Relaxed surfaces of CrO3 (Pnma)

Miller indices refer to the conventional cell with roughly a = 13.3 Å, b = 3.4 Å, c = 4.0 Å. A slab's termination, or an adsorbate's site, needn't be the most stable one. Unless it was free, the lattice is the bulk crystal's, which may come from another functional.

A (301) slab (16 Cr and 48 O atoms), relaxed in r2SCAN+rVV10:
64
Lattice="3.4606 0 0 0 18.3201 0 0 0 27.9858" pbc="T T F"
O 2.595 12.145 7.286
O 2.595 14.663 7.336
O 2.595 5.885 7.448
Cr 2.595 13.384 8.226
O 0.865 1.809 8.768
Cr 2.595 5.363 8.916
O 0.865 13.46 8.877
O 0.865 4.732 8.983
O 2.595 3.58 9.834
Cr 0.865 2.918 9.856
O 2.595 6.599 9.875
O 2.595 12.864 10.168
O 2.595 15.823 10.171
O 2.595 0.004 10.406
O 2.595 9.457 10.589
Cr 0.865 12.931 10.8
Cr 2.595 16.989 11.212
O 0.865 2.219 11.252
O 0.865 11.606 11.626
O 0.865 5.149 11.804
O 0.865 14.13 11.802
O 0.865 17.029 11.862
O 0.865 8.085 11.977
Cr 2.595 8.74 11.974
Cr 0.865 6.277 12.884
O 2.595 6.925 12.868
O 2.595 9.845 13.077
O 2.595 16.229 13.093
O 2.595 0.851 13.23
O 2.595 3.357 13.401
O 2.595 12.736 13.705
Cr 0.865 16.278 13.746
Cr 2.595 2.041 14.24
O 0.865 5.583 14.281
O 0.865 14.962 14.585
O 0.865 17.468 14.756
O 0.865 2.09 14.893
O 0.865 8.474 14.909
O 0.865 11.394 15.118
Cr 2.595 12.042 15.102
Cr 0.865 9.579 16.011
O 2.595 10.234 16.009
O 2.595 1.29 16.124
O 2.595 4.19 16.184
O 2.595 13.17 16.182
O 2.595 6.713 16.36
O 2.595 16.1 16.734
Cr 0.865 1.33 16.774
Cr 2.595 5.389 17.186
O 0.865 8.862 17.397
O 0.865 18.315 17.58
O 0.865 2.496 17.814
O 0.865 5.456 17.817
O 0.865 11.72 18.111
Cr 2.595 15.401 18.13
O 0.865 14.739 18.152
O 2.595 13.588 19.003
O 2.595 4.859 19.109
Cr 0.865 12.956 19.07
O 2.595 16.51 19.218
Cr 0.865 4.935 19.76
O 0.865 12.435 20.538
O 0.865 3.656 20.65
O 0.865 6.174 20.699

A (201) slab (12 Cr and 36 O atoms), relaxed in r2SCAN+rVV10 with the first 22 atoms held:
48
Lattice="3.4606 0 0 0 15.2946 0 0 0 27.2543" pbc="T T F"
O 2.595 12.716 11.494
Cr 0.865 0.369 11.594
O 2.595 1.011 11.707
O 0.865 8.315 11.953
Cr 2.595 11.249 12.025
O 2.595 3.852 12.42
O 0.865 11.161 12.672
O 0.865 14.71 12.83
O 2.595 6.568 13.548
O 2.595 10.118 13.705
O 0.865 2.132 13.958
Cr 0.865 10.03 14.352
O 2.595 12.964 14.424
O 0.865 4.973 14.67
Cr 2.595 5.616 14.783
O 0.865 8.563 14.883
O 2.595 0.081 15.136
Cr 0.865 3.028 15.236
O 2.595 3.671 15.35
O 0.865 10.975 15.595
Cr 2.595 13.909 15.668
O 2.595 6.512 16.062
O 2.595 7.399 7.117
O 2.595 9.837 7.75
Cr 2.595 8.386 8.318
O 0.865 8.31 8.969
O 2.595 3.843 9.885
O 2.595 7.421 10.085
O 0.865 14.781 10.315
Cr 0.865 7.355 10.721
O 2.595 10.311 10.776
O 0.865 2.302 11.035
Cr 2.595 2.937 11.157
O 0.865 5.884 11.245
O 0.865 13.843 16.309
O 0.865 2.079 16.474
O 2.595 9.314 17.248
O 2.595 12.91 17.403
O 0.865 4.738 17.68
Cr 0.865 12.831 18.053
O 0.865 7.686 18.346
Cr 2.595 8.338 18.467
O 0.865 11.375 18.615
Cr 0.865 5.752 18.872
O 2.595 6.382 18.933
O 0.865 13.808 19.261
O 2.595 9.193 19.764
O 0.865 4.941 20.202
